Relaxed structures: I-42d AgAlS2(101) on I4/mmm La2O2Te(103)

3 cells of AgAlS2(101) on 3 of La2O2Te(103), with [1-3-1] along [3-3-1]; the film is strained by +5.0% and +5.0% in the plane and −5.1% along its normal. The learned potential PET-MAD placed the film on the substrate, for up to three pairs of terminations. DFT then relaxed up to 6 Å on each side of the interface, with the rest of the substrate held and the rest of the film rigid, and the same atoms of each slab alone.

The interface (24 Ag, 24 Al, 42 La, 42 O, 48 S and 21 Te atoms), relaxed in r2SCAN+rVV10:
201
Lattice="-6.1695 -8.9872 0 6.1695 -8.9872 0 0 0 51.84" pbc="T T F"
O -2.055 -13.928 6.544
O 2.058 -13.928 6.544
O 0.001 -4.941 6.544
La -0.006 -13.069 7.244
Te -2.063 -10.045 7.21
Te 2.049 -10.045 7.21
La -4.116 -7.216 7.214
La -0.003 -7.216 7.214
La 4.11 -7.216 7.214
La -2.062 -4.082 7.244
La 2.051 -4.082 7.244
Te -0.007 -1.058 7.21
O -0.001 -15.304 7.959
O -2.057 -6.317 7.959
O 2.056 -6.317 7.959
O -4.112 -7.657 9.473
O 0.001 -7.657 9.473
O 4.114 -7.657 9.473
La -4.115 -9.977 10.079
La -0.002 -9.977 10.079
La 4.111 -9.977 10.079
Te -2.056 -12.877 10.154
Te 2.057 -12.877 10.154
Te 0 -3.889 10.154
La -0.001 -15.802 10.31
La -2.058 -6.815 10.31
La 2.055 -6.815 10.31
O -2.057 -9.073 10.936
O 2.056 -9.073 10.936
O 0 -0.086 10.936
O -4.113 -10.468 12.415
O 0 -10.468 12.415
O 4.113 -10.468 12.415
La 0 -12.749 13.089
La -2.057 -3.762 13.089
La 2.057 -3.762 13.089
La -2.056 -9.599 13.235
La 2.056 -9.599 13.235
Te -4.113 -6.681 13.162
Te 0 -6.681 13.162
Te 4.113 -6.681 13.162
La 0 -0.612 13.235
O -2.057 -11.88 13.91
O 2.057 -11.88 13.91
O 0 -2.893 13.91
O 0 -13.292 15.405
O -2.057 -4.305 15.405
O 2.057 -4.305 15.405
La 0 -15.573 16.08
La -2.057 -6.586 16.08
La 2.057 -6.586 16.08
La -2.057 -12.423 16.226
La 2.057 -12.423 16.226
Te -4.113 -9.504 16.153
Te 0 -9.504 16.153
Te 4.113 -9.504 16.153
La 0 -3.435 16.226
O -2.056 -14.704 16.901
O 2.057 -14.704 16.901
O 0 -5.716 16.901
O 0 -16.115 18.396
O -2.056 -7.128 18.396
O 2.056 -7.128 18.396
Te 0 -12.328 19.144
La -2.057 -9.409 19.071
La 2.057 -9.409 19.071
Te -2.056 -3.34 19.144
Te 2.057 -3.34 19.144
La 0 -0.422 19.071
La -4.113 -6.259 19.217
La 0 -6.259 19.217
La 4.113 -6.259 19.217
O -4.113 -8.54 19.892
O 0 -8.54 19.892
O 4.113 -8.54 19.892
O -2.068 -9.978 21.362
O 2.062 -9.991 21.352
O 0.003 -0.944 21.423
La -2.064 -12.23 22.063
La 2.086 -12.24 22.077
Te 2.068 -6.101 22.074
La -0.002 -3.228 22.06
Te 0.034 -15.19 22.205
La -4.08 -9.072 22.206
La 0.003 -9.099 22.214
La 4.075 -9.051 22.209
Te -2.051 -6.143 22.237
O 0.034 -11.433 22.884
O -4.137 -11.35 22.908
O 4.115 -11.341 22.895
O -2.058 -12.722 24.39
O -0.025 -3.712 24.425
O 2.141 -12.788 24.513
Te 1.973 -8.913 24.871
Te -2.079 -9.081 25.031
La 0.103 -6.079 25.032
La 4.095 -5.983 25.062
La 1.993 -15.041 25.19
La -4.109 -11.852 25.204
La 0.012 -11.88 25.183
La 4.13 -11.808 25.201
Te 5.976 -8.843 25.365
O 2.015 -5.196 25.594
O 0.012 -14.196 25.67
O -1.783 -5.043 26.326
S 3.327 -10.4 27.73
S -2.767 -13.023 27.78
Al 5.082 -9.031 27.884
S -3.408 -7.05 27.864
Al -1.666 -5.633 27.971
S 0.463 -6.657 28.216
S 0.704 -12.699 28.5
S 0.771 -1.146 28.609
Al -1.306 -11.924 28.987
Al 2.421 -5.73 28.965
Al -3.753 -8.756 29.225
S 4.234 -7.248 29.194
Al 2.599 -11.703 29.352
S -1.805 -9.918 29.745
S -1.956 -4.258 29.755
Ag 0.084 -14.82 29.922
Ag 0.389 -8.456 30.023
Ag 0.134 -2.881 30.351
S 1.984 -4.574 30.903
S 1.906 -10.372 31.019
S -4.364 -7.467 30.989
Ag 3.821 -8.605 31.43
Ag -2.388 -11.749 31.563
Ag -2.485 -5.9 31.719
S -0.353 -13.24 32.208
S -0.35 -7.232 32.26
S -0.403 -1.207 32.285
Al 1.295 -11.725 32.737
Al -4.875 -8.729 32.737
Al 1.295 -5.734 32.737
S 3.21 -12.863 33.295
S -2.96 -9.867 33.295
S 3.21 -6.872 33.295
Al -1.044 -14.721 33.855
Al -1.044 -8.729 33.855
Al -1.044 -2.738 33.855
S 0.671 -16.186 34.301
S 0.671 -10.195 34.301
S 0.671 -4.203 34.301
Ag -3.4 -11.81 34.975
Ag 2.769 -8.814 34.975
Ag -3.4 -5.819 34.975
S -1.496 -13.448 35.665
S 4.673 -10.452 35.665
S -1.496 -7.456 35.665
Ag 0.404 -11.806 36.348
Ag -5.766 -8.81 36.348
Ag 0.404 -5.814 36.348
S 2.493 -13.192 37.024
S -3.676 -10.197 37.024
S 2.493 -7.201 37.024
Al -1.966 -14.721 37.474
Al 4.203 -11.725 37.474
Al -1.966 -8.729 37.474
S -0.051 -15.859 38.032
S -0.051 -9.867 38.032
S -0.051 -3.876 38.032
Al 1.865 -14.721 38.592
Al 1.864 -8.729 38.592
Al 1.865 -2.738 38.592
S -2.59 -13.19 39.039
S 3.579 -10.195 39.039
S -2.59 -7.199 39.039
Ag -0.492 -11.81 39.712
Ag 5.678 -8.814 39.712
Ag -0.492 -5.819 39.712
S 1.412 -13.448 40.402
S -4.758 -10.452 40.402
S 1.412 -7.456 40.402
Ag 3.226 -11.728 41.104
Ag -2.944 -8.732 41.104
Ag 3.226 -5.737 41.104
S -0.905 -16.179 41.73
S -0.905 -10.188 41.73
S -0.905 -4.196 41.73
Al 0.784 -14.694 42.193
Al 0.784 -8.702 42.193
Al 0.784 -2.711 42.193
S -3.497 -12.842 42.814
S 2.672 -9.847 42.814
S -3.497 -6.851 42.814
Al -1.626 -11.602 43.419
Al 4.543 -8.607 43.419
Al -1.626 -5.611 43.419
S 0.194 -13.044 43.699
S 0.194 -7.053 43.699
S 0.194 -1.061 43.699
Ag 2.575 -12.053 44.065
Ag -3.594 -9.057 44.065
Ag 2.575 -6.062 44.065
Ag -0.825 -14.817 44.883
Ag -0.825 -8.826 44.883
Ag -0.825 -2.834 44.883
S -2.175 -10.684 45.352
S 3.995 -7.689 45.352
S -2.175 -4.693 45.352

The strained slab of I-42d AgAlS2(101) alone (24 Ag, 24 Al and 48 S atoms), relaxed in r2SCAN+rVV10:
96
Lattice="-6.1695 -8.9872 0 6.1695 -8.9872 0 0 0 32" pbc="T T F"
S -3.035 -13.168 7.133
S 3.135 -10.173 7.133
S -3.036 -7.176 7.132
S 0.589 -12.84 7.941
S 0.588 -6.849 7.939
S 0.589 -0.857 7.939
Al -1.475 -12.057 8.158
Al 4.696 -9.061 8.154
Al -1.475 -6.065 8.154
Al 2.413 -11.663 8.61
Al -3.758 -8.666 8.61
Al 2.413 -5.672 8.611
S -1.947 -10.094 9.104
S 4.222 -7.1 9.105
S -1.947 -4.104 9.105
Ag 0.168 -14.685 9.691
Ag 0.17 -8.694 9.691
Ag 0.168 -2.702 9.691
S 1.898 -10.441 10.467
S -4.272 -7.445 10.466
S 1.898 -4.449 10.467
Ag -2.406 -11.743 11.071
Ag 3.762 -8.748 11.078
Ag -2.408 -5.752 11.076
S -0.365 -13.172 11.786
S -0.365 -7.181 11.785
S -0.365 -1.189 11.785
Al 1.317 -11.693 12.252
Al -4.853 -8.697 12.252
Al 1.317 -5.702 12.252
S 3.232 -12.831 12.811
S -2.938 -9.835 12.811
S 3.232 -6.84 12.811
Al -1.022 -14.689 13.371
Al -1.022 -8.697 13.371
Al -1.022 -2.706 13.371
S 0.693 -16.154 13.817
S 0.693 -10.163 13.817
S 0.693 -4.171 13.817
Ag -3.378 -11.778 14.491
Ag 2.792 -8.783 14.491
Ag -3.378 -5.787 14.491
S -1.474 -13.416 15.181
S 4.695 -10.42 15.181
S -1.474 -7.424 15.181
Ag 0.426 -11.774 15.864
Ag -5.744 -8.778 15.864
Ag 0.426 -5.782 15.864
S 2.515 -13.161 16.539
S -3.654 -10.165 16.539
S 2.515 -7.169 16.539
Al -1.944 -14.689 16.99
Al 4.225 -11.693 16.99
Al -1.944 -8.697 16.99
S -0.029 -15.827 17.548
S -0.029 -9.835 17.548
S -0.029 -3.844 17.548
Al 1.887 -14.689 18.108
Al -4.283 -11.693 18.108
Al 1.887 -8.697 18.108
S -2.568 -13.159 18.554
S 3.601 -10.163 18.554
S -2.568 -7.167 18.554
Ag -0.47 -11.778 19.228
Ag 5.7 -8.783 19.228
Ag -0.47 -5.787 19.228
S 1.434 -13.416 19.918
S -4.735 -10.42 19.918
S 1.434 -7.424 19.918
Ag 3.248 -11.696 20.62
Ag -2.922 -8.7 20.62
Ag 3.248 -5.705 20.62
S -0.883 -16.148 21.245
S -0.883 -10.156 21.245
S -0.883 -4.165 21.245
Al 0.806 -14.662 21.708
Al 0.806 -8.67 21.708
Al 0.806 -2.679 21.708
S -3.475 -12.811 22.329
S 2.694 -9.815 22.329
S -3.475 -6.819 22.329
Al -1.604 -11.57 22.935
Al 4.565 -8.575 22.935
Al -1.604 -5.579 22.935
S 0.216 -13.012 23.214
S 0.216 -7.021 23.214
S 0.216 -1.029 23.214
Ag 2.597 -12.021 23.581
Ag -3.572 -9.026 23.581
Ag 2.597 -6.03 23.581
Ag -0.803 -14.785 24.398
Ag -0.803 -8.794 24.398
Ag -0.803 -2.802 24.398
S -2.153 -10.652 24.868
S 4.017 -7.657 24.868
S -2.153 -4.661 24.868

The interface (24 Ag, 24 Al, 42 La, 42 O, 48 S and 21 Te atoms), relaxed in r2SCAN+rVV10:
201
Lattice="-6.1695 -8.9872 0 6.1695 -8.9872 0 0 0 53.76" pbc="T T F"
O -2.055 -13.928 7.434
O 2.058 -13.928 7.434
O 0.001 -4.941 7.434
La -0.006 -13.069 8.134
Te -2.063 -10.045 8.1
Te 2.049 -10.045 8.1
La -4.116 -7.216 8.104
La -0.003 -7.216 8.104
La 4.11 -7.216 8.104
La -2.062 -4.082 8.134
La 2.051 -4.082 8.134
Te -0.007 -1.058 8.1
O -0.001 -15.304 8.849
O -2.057 -6.317 8.849
O 2.056 -6.317 8.849
O -4.112 -7.657 10.362
O 0.001 -7.657 10.362
O 4.114 -7.657 10.362
Te -2.056 -12.877 11.044
Te 2.057 -12.877 11.044
La -4.115 -9.977 10.968
La -0.002 -9.977 10.968
La 4.111 -9.977 10.968
Te 0 -3.889 11.044
La -0.001 -15.802 11.2
La -2.058 -6.815 11.2
La 2.055 -6.815 11.2
O -2.057 -9.073 11.825
O 2.056 -9.073 11.825
O 0 -0.086 11.825
O -4.113 -10.468 13.304
O 0 -10.468 13.304
O 4.113 -10.468 13.304
La 0 -12.749 13.979
La -2.057 -3.762 13.979
La 2.057 -3.762 13.979
La -2.056 -9.599 14.125
La 2.056 -9.599 14.125
Te -4.113 -6.681 14.052
Te 0 -6.681 14.052
Te 4.113 -6.681 14.052
La 0 -0.612 14.125
O -2.057 -11.88 14.8
O 2.057 -11.88 14.8
O 0 -2.893 14.8
O 0 -13.292 16.295
O -2.057 -4.305 16.295
O 2.057 -4.305 16.295
La 0 -15.573 16.97
Te -4.113 -9.504 17.043
Te 0 -9.504 17.043
Te 4.113 -9.504 17.043
La -2.057 -6.586 16.97
La 2.057 -6.586 16.97
La -2.057 -12.423 17.116
La 2.057 -12.423 17.116
La 0 -3.435 17.116
O -2.056 -14.704 17.79
O 2.057 -14.704 17.79
O 0 -5.716 17.79
O 0 -16.115 19.286
O -2.056 -7.128 19.286
O 2.056 -7.128 19.286
Te 0 -12.328 20.034
La -2.057 -9.409 19.961
La 2.057 -9.409 19.961
Te -2.056 -3.34 20.034
Te 2.057 -3.34 20.034
La 0 -0.422 19.961
La -4.113 -6.259 20.107
La 0 -6.259 20.107
La 4.113 -6.259 20.107
O -4.113 -8.54 20.781
O 0 -8.54 20.781
O 4.113 -8.54 20.781
O 2.056 -9.964 22.262
O -2.051 -9.933 22.29
O 0.006 -0.978 22.268
La -2.04 -12.207 22.93
La 0.001 -3.256 22.935
La 2.05 -12.232 22.96
Te 2.07 -6.113 22.974
Te 0.023 -15.171 23.077
La -4.115 -9.078 23.099
La 4.101 -9.09 23.095
La 0.024 -9.036 23.115
Te -2.057 -6.167 23.105
O -4.108 -11.375 23.76
O 4.106 -11.396 23.771
O 0.017 -11.331 23.773
O -2.031 -12.69 25.264
O 2.047 -12.716 25.328
O -0.01 -3.788 25.28
La 4.122 -6.016 25.839
Te 2.138 -8.865 25.892
Te -0.001 -0.043 25.928
La -4.106 -11.927 26.045
La 4.105 -11.882 26.067
La 0.009 -11.77 26.081
Te -2.115 -8.988 26.055
La -4.105 -6.001 26.076
La 0.015 -5.974 26.096
O 2.149 -5.233 26.511
O -0.033 -14.057 26.662
O -2.103 -5.143 26.736
Ag -0.05 -1.301 28.313
Ag -0.905 -8.604 28.456
S 0.486 -3.799 28.736
S 0.873 -10.35 28.789
S 1.155 -16.137 28.887
Ag -0.222 -14.111 28.925
Ag 2.375 -8.527 29.611
Ag -3.88 -11.482 29.872
Ag -3.562 -5.482 30.001
S -1.294 -6.752 30.173
S -1.49 -12.598 30.295
S 4.778 -9.539 30.318
Al 0.293 -5.103 30.538
Al 0.401 -17.114 30.711
Al 0.333 -11.213 30.713
S 2.239 -6.328 30.957
S 2.293 -12.358 31.233
S -3.88 -9.384 31.248
Al -2.073 -14.236 31.77
Al 4.187 -11.195 31.784
Al -1.967 -8.233 31.794
S -0.358 -15.658 32.304
S -0.28 -9.692 32.303
S -0.342 -3.737 32.262
Ag 1.793 -8.168 32.74
Ag 1.729 -14.264 32.887
Ag -4.457 -11.289 32.879
S -2.648 -12.986 33.581
S 3.522 -9.99 33.581
S -2.648 -6.994 33.581
Ag -0.748 -11.343 34.264
Ag 5.422 -8.348 34.264
Ag -0.748 -5.352 34.264
S 1.342 -12.73 34.939
S -4.828 -9.735 34.939
S 1.342 -6.739 34.939
Al 3.052 -11.263 35.389
Al -3.118 -8.267 35.389
Al 3.052 -5.272 35.389
S -1.203 -15.397 35.948
S -1.203 -9.405 35.948
S -1.203 -3.414 35.948
Al 0.713 -14.259 36.508
Al 0.713 -8.267 36.508
Al 0.713 -2.276 36.508
S 2.428 -9.733 36.954
S -3.742 -6.737 36.954
S 2.428 -3.741 36.954
Ag -1.643 -11.348 37.628
Ag 4.526 -8.352 37.628
Ag -1.643 -5.357 37.628
S 0.261 -12.986 38.318
S 0.26 -6.994 38.318
S 0.26 -1.002 38.318
Ag 2.161 -11.343 39.001
Ag -4.009 -8.348 39.001
Ag 2.161 -5.352 39.001
S -1.919 -9.735 39.676
S 4.25 -6.739 39.676
S -1.919 -3.743 39.676
Al -0.21 -14.259 40.127
Al -0.21 -8.267 40.127
Al -0.21 -2.276 40.127
S 1.705 -15.397 40.685
S 1.705 -9.405 40.685
S 1.705 -3.414 40.685
Al -2.548 -11.263 41.245
Al 3.621 -8.267 41.245
Al -2.548 -5.271 41.245
S -0.834 -12.728 41.691
S 5.336 -9.733 41.691
S -0.834 -6.737 41.691
Ag 1.203 -11.311 42.416
Ag -4.966 -8.315 42.416
Ag 1.203 -5.32 42.416
S 3.064 -13.003 43.035
S -3.105 -10.007 43.035
S 3.064 -7.011 43.035
Ag -1.368 -14.236 43.79
Ag -1.368 -8.244 43.79
Ag -1.368 -2.253 43.79
S 0.736 -15.657 44.386
S 0.736 -9.666 44.386
S 0.736 -3.674 44.386
Al 2.54 -14.222 44.89
Al -3.63 -11.226 44.89
Al 2.54 -8.23 44.89
Al 0.254 -11.619 45.347
Al -5.915 -8.623 45.347
Al 0.254 -5.627 45.347
S -1.806 -12.407 45.557
S 4.364 -9.412 45.557
S -1.806 -6.416 45.557
S 1.81 -12.739 46.372
S -4.36 -9.743 46.372
S 1.81 -6.747 46.372

The strained slab of I-42d AgAlS2(101) alone (24 Ag, 24 Al and 48 S atoms), relaxed in r2SCAN+rVV10:
96
Lattice="-6.1695 -8.9872 0 6.1695 -8.9872 0 0 0 32" pbc="T T F"
S 0.98 -16.16 7.142
S 0.98 -10.168 7.142
S 0.98 -4.177 7.142
Ag -0.356 -14.272 7.557
Ag -0.356 -8.281 7.556
Ag -0.356 -2.289 7.556
Ag -3.773 -11.515 8.412
Ag 2.396 -8.519 8.412
Ag -3.773 -5.524 8.412
S -1.401 -12.537 8.782
S 4.769 -9.541 8.782
S -1.401 -6.545 8.782
Al 0.413 -17.083 9.066
Al 0.413 -11.091 9.065
Al 0.413 -5.1 9.065
S 2.294 -12.322 9.659
S -3.875 -9.327 9.66
S 2.294 -6.331 9.66
Al -1.991 -14.178 10.29
Al 4.179 -11.182 10.29
Al -1.99 -8.186 10.29
S -0.305 -15.669 10.748
S -0.305 -9.678 10.748
S -0.305 -3.686 10.748
Ag 1.743 -14.211 11.36
Ag -4.427 -11.216 11.36
Ag 1.743 -8.22 11.36
S -2.613 -12.938 12.081
S 3.557 -9.942 12.081
S -2.613 -6.946 12.081
Ag -0.713 -11.296 12.764
Ag 5.457 -8.3 12.764
Ag -0.713 -5.304 12.764
S 1.377 -12.683 13.44
S -4.793 -9.687 13.44
S 1.377 -6.691 13.44
Al 3.087 -11.215 13.89
Al -3.083 -8.22 13.89
Al 3.087 -5.224 13.89
S -1.168 -15.349 14.448
S -1.168 -9.357 14.448
S -1.168 -3.366 14.448
Al 0.748 -14.211 15.008
Al 0.748 -8.219 15.008
Al 0.748 -2.228 15.008
S 2.463 -9.685 15.454
S -3.707 -6.689 15.454
S 2.463 -3.693 15.454
Ag -1.608 -11.3 16.128
Ag 4.561 -8.305 16.128
Ag -1.608 -5.309 16.128
S 0.296 -12.938 16.818
S 0.296 -6.946 16.818
S 0.296 -0.955 16.818
Ag 2.196 -11.296 17.501
Ag -3.974 -8.3 17.501
Ag 2.196 -5.304 17.501
S -1.884 -9.687 18.177
S 4.285 -6.691 18.177
S -1.884 -3.695 18.177
Al -0.175 -14.211 18.627
Al -0.174 -8.22 18.627
Al -0.175 -2.228 18.627
S 1.74 -15.349 19.186
S 1.74 -9.357 19.186
S 1.74 -3.366 19.186
Al -2.513 -11.215 19.745
Al 3.656 -8.219 19.745
Al -2.513 -5.224 19.745
S -0.799 -12.681 20.192
S 5.371 -9.685 20.192
S -0.798 -6.689 20.192
Ag 1.238 -11.264 20.916
Ag -4.931 -8.268 20.916
Ag 1.238 -5.272 20.916
S 3.099 -12.955 21.535
S -3.07 -9.959 21.535
S 3.099 -6.963 21.535
Ag -1.333 -14.188 22.29
Ag -1.333 -8.197 22.29
Ag -1.333 -2.205 22.29
S 0.771 -15.609 22.887
S 0.771 -9.618 22.887
S 0.771 -3.626 22.887
Al 2.575 -14.174 23.39
Al -3.595 -11.178 23.39
Al 2.575 -8.182 23.39
Al 0.29 -11.571 23.847
Al -5.88 -8.575 23.847
Al 0.289 -5.579 23.847
S -1.771 -12.36 24.057
S 4.399 -9.364 24.057
S -1.771 -6.368 24.057
S 1.845 -12.691 24.872
S -4.325 -9.695 24.872
S 1.845 -6.699 24.872
